Relaxed structures from a DFT study of these cases:
- a Ge dangling bond (backed by three Ge) with added H near the interface of nitrided GeO2 on Ge(001)
- a Ge dangling bond (backed by three Ge) near the interface of nitrided GeO2 on Ge(001)

They can include metastable forms and reference structures, such as a clean host or a free molecule. Learned potentials proposed many of the starting structures, and made any amorphous part.

A periodic cell (Ge125H5N8O56, charge -1), relaxed in r2SCAN:
194
Lattice="11.3532 0 0 0 11.3532 0 0.4159 -0.037 28.0251" pbc="T T T"
O 5.633 5.332 0.08
O 5.482 0.008 0.151
O 0.121 6.142 0.187
Ge 6.882 6.446 0.738
Ge 1.171 0.905 0.829
Ge 4.482 10.01 0.775
Ge 10.633 10.556 0.919
Ge 4.428 4.334 0.951
Ge 1.483 7.027 1.01
Ge 9.535 3.539 1.057
Ge 7.691 1.888 1.195
Ge 5.87 8.375 1.985
Ge 0.172 2.705 2.177
Ge 8.579 5.494 2.229
Ge 0.144 8.647 2.225
Ge 2.925 11.244 2.235
Ge 8.782 0.015 2.297
Ge 5.785 2.813 2.351
Ge 2.941 5.631 2.366
Ge 10.046 7.052 3.524
Ge 7.305 9.758 3.47
Ge 4.372 1.321 3.647
Ge 4.431 7.119 3.636
Ge 1.536 4.132 3.663
Ge 10.163 1.386 3.769
Ge 7.184 4.223 3.809
Ge 1.589 9.871 3.769
Ge 5.865 11.165 4.894
Ge 0.121 5.639 5.001
Ge 8.675 8.444 5.025
Ge 2.968 2.748 5.109
Ge 8.715 2.81 5.107
Ge 5.803 5.711 5.141
Ge 3.024 8.466 5.129
Ge 0.181 11.306 5.173
Ge 7.46 1.074 6.241
Ge 4.306 4.3 6.504
Ge 10.082 4.264 6.522
Ge 1.546 7.026 6.483
Ge 7.248 7.115 6.531
Ge 10.105 9.832 6.504
Ge 4.456 9.911 6.501
Ge 1.566 1.384 6.584
H 6.458 2.03 7.171
Ge 8.68 5.706 7.929
Ge 0.199 8.473 7.897
Ge 3.036 11.337 7.935
Ge 8.748 11.273 7.916
Ge 0.159 2.859 7.954
Ge 2.958 5.693 7.957
Ge 5.842 8.521 7.967
Ge 5.599 3.079 8.128
Ge 1.608 9.894 9.34
Ge 4.356 1.422 9.411
Ge 10.076 1.437 9.365
Ge 1.574 4.257 9.396
Ge 7.243 4.347 9.377
Ge 4.403 7.1 9.395
Ge 10.113 7.113 9.353
Ge 7.271 9.95 9.363
Ge 0.188 11.33 10.733
Ge 5.849 0.034 10.759
Ge 2.972 2.827 10.825
Ge 8.63 2.906 10.766
Ge 0.169 5.713 10.779
Ge 5.862 5.73 10.824
Ge 3.008 8.529 10.839
Ge 8.694 8.531 10.772
Ge 1.585 1.355 12.206
Ge 7.191 1.506 12.176
Ge 4.439 4.249 12.196
Ge 10.055 4.353 12.183
Ge 7.295 7.138 12.236
Ge 10.131 9.927 12.184
Ge 4.481 9.964 12.226
Ge 1.571 7.088 12.261
Ge 11.457 2.83 13.444
Ge 8.68 0.094 13.453
Ge 3.042 5.634 13.617
Ge 5.92 8.553 13.647
Ge 3.088 0.019 13.664
Ge 5.779 2.85 13.714
Ge 8.719 5.811 13.709
Ge 11.479 8.492 13.698
Ge 10.042 1.499 14.89
Ge 1.523 4.134 14.871
Ge 7.374 10.073 14.949
Ge 7.295 4.288 15.01
Ge 4.476 7.09 15.013
Ge 1.646 9.919 15.007
Ge 4.395 1.413 15.26
Ge 10.005 7.251 15.337
Ge 11.58 0.139 16.169
Ge 0.357 5.73 16.269
Ge 8.729 2.914 16.373
Ge 6.035 5.831 16.422
Ge 2.769 8.165 16.362
Ge 5.997 -0.019 16.513
Ge 2.546 2.6 16.517
Ge 9.092 9.331 16.542
O 1.735 6.767 16.612
O 7.247 7.067 16.919
N 1.244 1.379 17.199
H 9.666 3.753 17.233
N 10.478 10.399 17.239
O 4.967 10.246 17.488
Ge 7.254 1.634 17.808
O 11.548 4.798 17.813
N 2.981 3.671 18.02
O 5.431 5.288 18.004
O 5.716 2.491 18.136
O 3.189 8.282 18.073
N 8.097 9.443 18.137
Ge 7.338 7.829 18.511
Ge 4.712 3.822 18.63
Ge 4.562 9.082 18.732
Ge 11.126 9.687 18.82
Ge 1.558 0.71 18.852
Ge 1.578 4.499 18.869
O 11.23 7.94 18.87
O 1.407 10.309 18.864
O 5.751 7.902 19.197
O 3.216 1.028 19.291
N 8.218 1.169 19.358
O 8.396 6.899 19.504
Ge 8.448 10.662 19.519
O 1.91 6.048 19.601
O 8.547 4.061 19.814
O 0.392 1.038 20.109
O 10.047 10.219 20.109
Ge 0.501 6.923 20.161
O 1.042 3.646 20.294
O 4.155 9.761 20.278
O 4.803 3.845 20.386
Ge 3.913 0.073 20.589
Ge 8.877 5.625 20.558
O 7.208 10.143 20.622
Ge 8.46 2.494 20.656
O 10.59 5.881 20.814
O 5.406 0.915 20.867
Ge 11.639 2.387 21.2
Ge 5.392 2.573 21.444
O 1.146 7.902 21.442
O 9.938 2.47 21.625
O 7.105 2.731 21.796
O 2.857 0.152 21.961
O 8.001 5.696 22.08
Ge 7.282 9.999 22.355
O 8.197 8.505 22.55
O 1.212 2.282 22.7
O 4.206 2.604 22.763
Ge 2.789 1.564 22.995
Ge 7.432 7.033 23.05
O 5.699 7.324 22.959
H 5.9 10.037 22.956
O 8.333 11.273 22.993
Ge 1.502 7.419 23.075
O 1.639 5.64 23.23
O 3.05 8.099 23.532
O 11.512 8.207 23.894
Ge 4.473 7.314 24.202
O 2.976 0.847 24.572
O 4.181 5.619 24.559
Ge 8.593 -0.014 24.727
Ge 2.513 5.103 24.691
O 7.725 6.821 24.736
O 9.421 1.475 25.132
O 0.456 10.901 25.135
O 2.604 3.425 25.185
H 7.136 4.016 25.245
Ge 11.061 9.307 25.172
O 9.383 9.827 25.18
O 6.956 11.28 25.418
N 8.108 4.125 25.506
O 10.342 5.817 25.637
O 4.907 8.159 25.678
Ge 2.028 -0.03 25.759
Ge 8.598 5.819 25.849
O 1.782 6.213 25.815
O 5.028 1.898 26.14
O 2.607 9.719 26.097
Ge 8.88 2.698 26.299
Ge 3.404 2.507 26.518
Ge 11.601 6.582 26.55
O 11.333 8.325 26.607
Ge 6.337 0.891 26.757
Ge 3.861 8.821 26.945
N 2.226 1.191 27.097
O 10.187 3.365 27.279
O 8.33 6.691 27.347
N 7.731 1.826 27.403
H 10.455 10.268 27.567
O 3.639 3.662 27.815
O 3.075 7.505 27.809

A periodic cell (Ge125H5N8O56, charge +1), relaxed in r2SCAN:
194
Lattice="11.3532 0 0 0 11.3532 0 0.4159 -0.037 28.0251" pbc="T T T"
O 5.503 0.052 0.158
O 5.641 5.46 0.16
O 0.12 6.202 0.195
Ge 4.501 10.048 0.745
Ge 1.167 0.938 0.831
Ge 6.928 6.549 0.767
Ge 10.632 10.589 0.922
Ge 9.547 3.564 1.028
Ge 4.448 4.397 0.964
Ge 1.498 7.067 0.997
Ge 7.695 1.924 1.177
Ge 5.864 8.449 2.038
Ge 0.157 2.734 2.193
Ge 8.607 5.515 2.214
Ge 0.159 8.685 2.215
Ge 2.926 11.261 2.209
Ge 8.784 0.062 2.295
Ge 5.795 2.849 2.341
Ge 2.934 5.665 2.365
Ge 10.063 7.079 3.496
Ge 7.3 9.86 3.513
Ge 4.345 1.356 3.61
Ge 4.426 7.146 3.636
Ge 1.532 4.169 3.659
Ge 10.139 1.427 3.787
Ge 7.204 4.26 3.79
Ge 1.596 9.909 3.761
Ge 5.812 11.263 4.947
Ge 0.118 5.662 5
Ge 8.655 8.435 4.987
Ge 2.966 2.776 5.083
Ge 8.679 2.837 5.144
Ge 5.803 5.723 5.119
Ge 3.021 8.491 5.122
Ge 0.185 -0.001 5.157
Ge 7.176 1.373 6.404
Ge 10.114 9.822 6.427
Ge 4.389 4.238 6.485
Ge 10.079 4.297 6.518
Ge 1.573 7.032 6.473
Ge 7.249 7.113 6.517
Ge 4.441 9.922 6.503
Ge 1.59 1.397 6.575
Ge 8.432 11.07 7.684
Ge 5.821 2.805 7.887
Ge 0.216 2.92 7.924
Ge 2.998 5.653 7.931
Ge 8.676 5.708 7.928
Ge 0.174 8.462 7.905
Ge 5.816 8.494 7.949
Ge 3.032 11.332 7.937
H 9.36 0.759 8.601
Ge 4.421 1.41 9.341
Ge 7.244 4.263 9.286
Ge 1.615 9.878 9.323
Ge 1.614 4.275 9.406
Ge 4.403 7.069 9.385
Ge 10.112 7.092 9.352
Ge 7.217 9.876 9.412
Ge 10.322 1.666 9.615
Ge 5.839 0.023 10.764
Ge 3.027 2.81 10.783
Ge 8.617 2.964 10.831
Ge 5.856 5.642 10.773
Ge 0.182 5.71 10.784
Ge 3.005 8.499 10.831
Ge 8.708 8.497 10.779
Ge 0.245 11.278 10.797
Ge 1.652 1.35 12.204
Ge 7.196 1.481 12.184
Ge 4.442 4.22 12.204
Ge 10.082 4.375 12.223
Ge 7.289 7.08 12.194
Ge 4.483 9.937 12.218
Ge 10.12 9.904 12.204
Ge 1.577 7.074 12.27
Ge 11.478 2.8 13.441
Ge 8.675 0.07 13.464
Ge 3.037 5.604 13.621
Ge 5.906 8.493 13.626
Ge 3.104 -0.016 13.682
Ge 5.774 2.817 13.726
Ge 8.696 5.788 13.73
Ge 11.48 8.467 13.708
Ge 10.051 1.467 14.885
Ge 1.526 4.105 14.879
Ge 7.352 10.037 14.928
Ge 7.288 4.25 15.026
Ge 4.467 7.056 15.014
Ge 1.646 9.897 15.012
Ge 4.396 1.382 15.282
Ge 9.998 7.226 15.332
Ge 11.569 0.101 16.175
Ge 0.341 5.698 16.266
Ge 8.73 2.869 16.372
Ge 6.024 5.801 16.425
Ge 2.765 8.143 16.367
Ge 2.528 2.558 16.529
Ge 9.053 9.289 16.532
Ge 5.981 11.277 16.53
O 1.712 6.754 16.557
O 7.222 7.05 16.908
N 1.222 1.346 17.206
H 9.671 3.708 17.228
N 10.458 10.335 17.202
O 4.941 10.164 17.453
Ge 7.243 1.597 17.81
O 11.538 4.769 17.799
N 2.97 3.639 18.011
O 5.402 5.27 17.996
O 5.707 2.483 18.052
O 3.173 8.229 18.077
N 8.067 9.412 18.123
Ge 7.319 7.793 18.515
Ge 4.704 3.791 18.618
Ge 4.542 9.037 18.743
Ge 11.108 9.636 18.798
O 1.384 10.268 18.811
Ge 1.546 0.667 18.861
Ge 1.564 4.464 18.866
O 11.22 7.892 18.853
O 5.736 7.863 19.206
O 3.21 0.977 19.276
N 8.205 1.142 19.352
O 8.396 6.857 19.476
Ge 8.432 10.632 19.512
O 1.895 6.011 19.598
O 8.539 4.032 19.818
O 0.407 0.969 20.144
O 10.034 10.185 20.08
Ge 0.488 6.891 20.163
O 1.011 3.588 20.26
O 4.139 9.735 20.277
O 4.818 3.809 20.366
Ge 3.912 0.05 20.593
Ge 8.866 5.6 20.561
O 7.192 10.115 20.612
Ge 8.457 2.467 20.661
O 5.406 0.899 20.842
O 10.58 5.85 20.815
Ge 11.636 2.341 21.206
Ge 5.397 2.548 21.445
O 1.131 7.892 21.428
O 9.934 2.424 21.623
O 7.107 2.703 21.803
O 2.874 0.134 21.978
O 7.987 5.692 22.079
Ge 7.277 9.994 22.35
O 8.203 8.507 22.545
O 1.22 2.271 22.698
O 4.213 2.595 22.759
O 5.696 7.339 22.941
Ge 2.797 1.557 22.997
Ge 7.427 7.038 23.041
H 5.896 10.039 22.955
O 8.324 11.281 22.969
Ge 1.494 7.446 23.07
O 1.623 5.669 23.253
O 3.043 8.13 23.523
O 11.514 8.253 23.89
Ge 4.47 7.342 24.181
O 2.987 0.88 24.592
O 4.177 5.654 24.568
Ge 8.584 0.024 24.7
Ge 2.509 5.144 24.709
O 7.706 6.847 24.735
O 9.398 1.529 25.086
O 2.601 3.468 25.214
H 7.139 4.066 25.25
Ge 11.06 9.355 25.164
O 9.384 9.879 25.181
O 0.459 10.948 25.154
O 6.949 -0.034 25.402
N 8.093 4.18 25.567
O 10.334 5.857 25.661
O 4.909 8.202 25.652
Ge 2.03 0.013 25.774
O 1.789 6.259 25.841
Ge 8.59 5.878 25.863
O 2.599 9.764 26.147
O 5.033 1.942 26.162
Ge 8.891 2.731 26.281
Ge 3.412 2.557 26.533
Ge 11.6 6.636 26.549
O 11.33 8.377 26.606
Ge 6.346 0.925 26.746
Ge 3.877 8.847 26.926
N 2.229 1.239 27.117
O 10.215 3.371 27.266
N 7.758 1.839 27.393
O 8.331 6.785 27.352
H 10.442 10.296 27.58
O 3.668 3.715 27.832
O 3.127 7.537 27.836

A periodic cell (Ge125H5N8O56, charge -1), relaxed in r2SCAN:
194
Lattice="11.3532 0 0 0 11.3532 0 0.4159 -0.037 28.0251" pbc="T T T"
O 5.504 0.045 0.138
O 5.67 5.455 0.146
O 0.134 6.188 0.186
Ge 1.188 0.944 0.847
Ge 6.947 6.549 0.777
Ge 4.512 10.046 0.765
Ge 10.656 10.596 0.929
Ge 9.553 3.575 1.027
Ge 4.47 4.402 0.961
Ge 1.504 7.069 1.003
Ge 7.708 1.932 1.178
Ge 5.888 8.448 2.042
Ge 0.158 2.739 2.192
Ge 8.622 5.527 2.23
Ge 0.163 8.683 2.223
Ge 2.947 11.269 2.23
Ge 8.8 0.066 2.286
Ge 5.803 2.847 2.343
Ge 2.95 5.667 2.357
Ge 10.066 7.095 3.53
Ge 7.328 9.86 3.51
Ge 4.378 1.351 3.637
Ge 1.536 4.175 3.642
Ge 4.441 7.147 3.635
Ge 10.147 1.431 3.792
Ge 7.211 4.259 3.791
Ge 1.606 9.907 3.765
Ge 0.124 5.655 5.002
Ge 8.677 8.476 5.026
Ge 5.86 11.244 4.961
Ge 2.948 2.772 5.064
Ge 5.808 5.723 5.12
Ge 3.037 8.489 5.124
Ge 8.668 2.827 5.151
Ge 0.191 11.344 5.16
Ge 7.244 1.301 6.427
Ge 4.36 4.231 6.447
Ge 10.091 4.273 6.515
Ge 1.58 7.035 6.466
Ge 7.248 7.129 6.512
Ge 4.458 9.921 6.507
Ge 10.107 9.886 6.491
Ge 1.581 1.405 6.573
Ge 5.754 2.707 7.755
Ge 2.973 5.626 7.92
Ge 8.722 5.749 7.882
Ge 0.225 8.509 7.891
Ge 3.036 11.336 7.931
Ge 8.672 11.301 7.901
Ge 0.142 2.837 7.954
Ge 5.834 8.51 7.964
H 6.716 3.622 8.542
Ge 4.425 1.399 9.332
Ge 10.153 7.139 9.308
Ge 1.637 9.902 9.332
Ge 10.076 1.374 9.355
Ge 1.572 4.234 9.38
Ge 4.369 7.077 9.357
Ge 7.274 9.922 9.366
Ge 7.937 4.976 10.028
Ge 5.842 -0.002 10.747
Ge 0.186 11.285 10.716
Ge 3.009 2.795 10.76
Ge 8.675 2.826 10.771
Ge 5.782 5.693 10.795
Ge 11.511 5.689 10.759
Ge 2.993 8.493 10.816
Ge 8.69 8.487 10.76
Ge 1.614 1.329 12.158
Ge 7.185 1.47 12.165
Ge 4.416 4.208 12.192
Ge 10.081 4.295 12.178
Ge 1.562 7.051 12.243
Ge 7.238 7.113 12.204
Ge 4.48 9.926 12.211
Ge 10.118 9.892 12.169
Ge 8.672 0.061 13.443
Ge 11.517 2.799 13.444
Ge 3.027 5.597 13.613
Ge 3.071 11.323 13.636
Ge 5.763 2.807 13.701
Ge 8.683 5.76 13.654
Ge 11.46 8.447 13.682
Ge 5.904 8.536 13.664
Ge 10.055 1.463 14.861
Ge 1.546 4.096 14.895
Ge 7.354 10.066 14.945
Ge 7.277 4.251 14.989
Ge 4.454 7.06 15.009
Ge 1.63 9.879 14.986
Ge 4.376 1.368 15.243
Ge 9.971 7.188 15.292
Ge 11.556 0.084 16.156
Ge 8.722 2.872 16.339
Ge 0.322 5.678 16.255
Ge 6.015 5.792 16.408
Ge 2.737 8.124 16.353
Ge 2.531 2.543 16.524
Ge 9.05 9.263 16.517
Ge 5.972 11.298 16.516
O 1.634 6.788 16.625
O 7.231 7.014 16.924
N 1.218 1.325 17.199
H 9.646 3.717 17.207
N 10.453 10.318 17.201
O 4.949 10.209 17.496
Ge 7.242 1.604 17.788
O 11.525 4.758 17.809
N 2.963 3.617 18.027
O 5.396 5.257 17.987
O 5.708 2.467 18.124
O 3.17 8.239 18.062
N 8.069 9.394 18.124
Ge 7.313 7.782 18.512
Ge 4.695 3.788 18.622
Ge 4.538 9.039 18.73
Ge 1.535 0.65 18.848
Ge 11.095 9.625 18.792
O 1.374 10.251 18.839
Ge 1.555 4.455 18.861
O 11.193 7.881 18.873
O 5.727 7.86 19.199
O 3.191 0.971 19.291
N 8.205 1.136 19.338
O 8.368 6.865 19.523
Ge 8.427 10.625 19.495
O 1.892 6 19.605
O 8.535 4.03 19.823
O 0.395 0.972 20.131
O 10.027 10.184 20.079
Ge 0.485 6.881 20.164
O 1.002 3.601 20.277
O 4.129 9.717 20.278
O 4.802 3.817 20.377
Ge 3.898 0.031 20.591
Ge 8.45 2.453 20.646
Ge 8.864 5.593 20.572
O 7.193 10.118 20.614
O 10.575 5.848 20.833
O 5.39 0.882 20.854
Ge 11.627 2.337 21.197
Ge 5.384 2.54 21.431
O 1.134 7.883 21.428
O 9.925 2.418 21.618
O 7.097 2.689 21.788
O 2.866 0.113 21.983
O 7.997 5.68 22.102
Ge 7.289 9.993 22.347
O 8.21 8.503 22.546
O 1.209 2.253 22.693
O 4.202 2.585 22.75
O 5.704 7.337 22.949
Ge 2.788 1.544 22.989
Ge 7.436 7.036 23.049
H 5.915 10.037 22.965
O 8.34 11.279 22.966
Ge 1.503 7.442 23.068
O 1.638 5.664 23.241
O 3.054 8.125 23.516
O 11.53 8.264 23.887
Ge 4.478 7.344 24.19
O 2.987 0.878 24.586
O 4.186 5.653 24.568
Ge 8.597 0.027 24.698
Ge 2.517 5.139 24.702
O 7.715 6.855 24.744
O 9.408 1.534 25.079
O 2.606 3.466 25.207
Ge 11.075 9.357 25.169
O 9.398 9.88 25.172
O 0.471 10.95 25.161
H 7.135 4.073 25.275
O 6.962 -0.032 25.394
N 8.103 4.183 25.551
O 10.343 5.864 25.646
O 4.916 8.204 25.657
Ge 2.044 0.016 25.784
O 1.788 6.264 25.815
Ge 8.6 5.878 25.869
O 5.045 1.939 26.14
O 2.62 9.766 26.132
Ge 8.897 2.736 26.281
Ge 3.428 2.559 26.531
Ge 11.608 6.631 26.551
O 11.338 8.372 26.604
Ge 6.356 0.927 26.741
Ge 3.886 8.851 26.942
N 2.249 1.244 27.12
O 10.221 3.382 27.254
N 7.764 1.843 27.386
O 8.353 6.783 27.355
H 10.492 10.318 27.571
O 3.696 3.734 27.804
O 3.106 7.533 27.806

A periodic cell (Ge125H5N8O56, charge +1), relaxed in r2SCAN:
194
Lattice="11.3532 0 0 0 11.3532 0 0.4159 -0.037 28.0251" pbc="T T T"
O 5.52 0.071 0.157
O 5.679 5.468 0.159
O 0.139 6.214 0.193
Ge 4.521 10.065 0.746
Ge 1.198 0.957 0.843
Ge 6.955 6.57 0.768
Ge 10.662 10.611 0.926
Ge 9.568 3.59 1.024
Ge 4.476 4.412 0.957
Ge 1.519 7.081 0.991
Ge 7.717 1.95 1.171
Ge 5.89 8.471 2.039
Ge 0.171 2.749 2.193
Ge 8.635 5.546 2.219
Ge 0.187 8.703 2.211
Ge 2.96 11.279 2.225
Ge 8.811 0.093 2.286
Ge 5.811 2.859 2.34
Ge 2.966 5.683 2.353
Ge 10.086 7.119 3.506
Ge 7.324 9.902 3.503
Ge 4.387 1.364 3.638
Ge 1.57 4.179 3.635
Ge 4.449 7.163 3.635
Ge 10.157 1.446 3.798
Ge 7.222 4.277 3.775
Ge 1.619 9.923 3.762
Ge 0.168 5.685 4.967
Ge 8.706 8.53 4.986
Ge 5.868 11.287 4.989
Ge 2.981 2.784 5.081
Ge 8.668 2.85 5.142
Ge 5.825 5.731 5.112
Ge 3.048 8.507 5.123
Ge 0.206 0.005 5.16
Ge 7.265 1.35 6.475
Ge 4.387 4.259 6.479
Ge 10.16 4.267 6.458
Ge 1.597 7.045 6.467
Ge 7.247 7.204 6.453
Ge 4.466 9.931 6.512
Ge 10.11 9.912 6.493
Ge 1.595 1.414 6.575
Ge 8.93 5.953 7.694
Ge 5.76 2.739 7.84
Ge 2.984 5.643 7.939
Ge 0.209 8.501 7.881
Ge 3.019 11.319 7.931
Ge 8.682 11.32 7.924
Ge 0.164 2.852 7.961
Ge 5.849 8.526 7.974
H 7.902 5.021 8.597
Ge 1.619 9.883 9.343
Ge 4.395 1.373 9.358
Ge 10.084 1.405 9.363
Ge 1.587 4.237 9.387
Ge 4.405 7.071 9.37
Ge 10.177 7.159 9.39
Ge 7.276 9.936 9.373
Ge 6.991 4.002 9.523
Ge 0.177 11.289 10.735
Ge 5.838 -0.011 10.766
Ge 2.995 2.788 10.783
Ge 8.659 2.823 10.82
Ge 0.182 5.676 10.783
Ge 5.778 5.651 10.846
Ge 3.001 8.482 10.833
Ge 8.681 8.509 10.779
Ge 1.602 1.317 12.171
Ge 7.171 1.442 12.207
Ge 4.383 4.186 12.243
Ge 10.056 4.331 12.19
Ge 7.29 7.066 12.201
Ge 4.472 9.918 12.22
Ge 10.122 9.89 12.196
Ge 1.565 7.053 12.271
Ge 11.456 2.775 13.427
Ge 8.66 0.032 13.472
Ge 5.892 8.473 13.629
Ge 5.754 2.793 13.738
Ge 2.996 5.583 13.65
Ge 8.687 5.75 13.719
Ge 11.468 8.451 13.704
Ge 3.07 11.32 13.662
Ge 10.033 1.444 14.88
Ge 1.481 4.079 14.888
Ge 7.333 10.011 14.938
Ge 7.272 4.231 15.028
Ge 4.451 7.036 15.018
Ge 1.631 9.878 15.012
Ge 4.364 1.355 15.276
Ge 9.983 7.206 15.322
Ge 11.551 0.081 16.175
Ge 0.316 5.682 16.276
Ge 8.715 2.846 16.369
Ge 6.011 5.786 16.425
Ge 2.75 8.125 16.371
Ge 2.503 2.537 16.529
O 1.699 6.73 16.544
Ge 9.034 9.265 16.535
Ge 5.955 11.256 16.529
O 7.208 7.033 16.913
N 1.2 1.325 17.211
H 9.655 3.684 17.227
N 10.441 10.31 17.2
O 4.921 10.14 17.456
Ge 7.225 1.577 17.806
O 11.517 4.764 17.814
O 5.688 2.466 18.041
N 2.95 3.621 18.008
O 5.383 5.253 17.992
O 3.157 8.202 18.081
N 8.051 9.393 18.129
Ge 7.304 7.775 18.522
Ge 4.686 3.772 18.611
Ge 4.524 9.015 18.748
Ge 11.093 9.614 18.796
O 1.369 10.246 18.808
Ge 1.531 0.645 18.864
Ge 1.549 4.448 18.87
O 11.211 7.871 18.854
O 5.721 7.844 19.213
O 3.195 0.958 19.276
N 8.192 1.127 19.349
O 8.386 6.84 19.48
Ge 8.419 10.616 19.513
O 1.887 5.991 19.607
O 8.534 4.02 19.822
O 10.023 10.168 20.079
O 0.399 0.944 20.155
Ge 0.482 6.877 20.168
O 0.995 3.566 20.26
O 4.122 9.718 20.28
O 4.806 3.793 20.358
Ge 3.9 0.034 20.595
Ge 8.861 5.586 20.566
O 7.184 10.107 20.622
Ge 8.447 2.451 20.658
O 5.394 0.885 20.837
O 10.573 5.839 20.824
Ge 11.625 2.321 21.21
Ge 5.386 2.535 21.438
O 1.127 7.887 21.426
O 9.923 2.404 21.623
O 7.097 2.689 21.797
O 2.868 0.121 21.985
O 7.985 5.686 22.086
Ge 7.286 9.993 22.36
O 8.215 8.507 22.546
O 1.211 2.258 22.702
O 4.204 2.589 22.752
O 5.705 7.348 22.939
Ge 2.791 1.549 22.996
Ge 7.434 7.041 23.043
H 5.911 10.042 22.977
O 8.336 11.285 22.967
Ge 1.501 7.454 23.069
O 1.632 5.678 23.256
O 3.051 8.14 23.515
O 11.528 8.271 23.891
Ge 4.478 7.356 24.177
O 2.994 0.889 24.596
O 4.188 5.669 24.569
Ge 8.598 0.038 24.698
Ge 2.521 5.158 24.711
O 7.712 6.86 24.739
O 9.413 1.544 25.081
O 2.61 3.482 25.218
Ge 11.073 9.369 25.167
O 9.398 9.894 25.181
O 0.471 10.963 25.164
H 7.154 4.081 25.253
O 6.965 -0.018 25.402
N 8.111 4.196 25.562
O 4.92 8.223 25.644
O 10.35 5.874 25.655
Ge 2.042 0.026 25.785
O 1.803 6.279 25.838
Ge 8.606 5.894 25.861
O 5.049 1.956 26.157
O 2.607 9.775 26.161
Ge 8.909 2.748 26.276
Ge 3.43 2.572 26.532
Ge 11.613 6.651 26.549
O 11.34 8.391 26.609
Ge 6.364 0.944 26.745
Ge 3.895 8.863 26.927
N 2.252 1.254 27.125
O 10.233 3.391 27.26
N 7.775 1.86 27.389
O 8.357 6.803 27.352
H 10.482 10.325 27.578
O 3.693 3.734 27.826
O 3.154 7.546 27.834
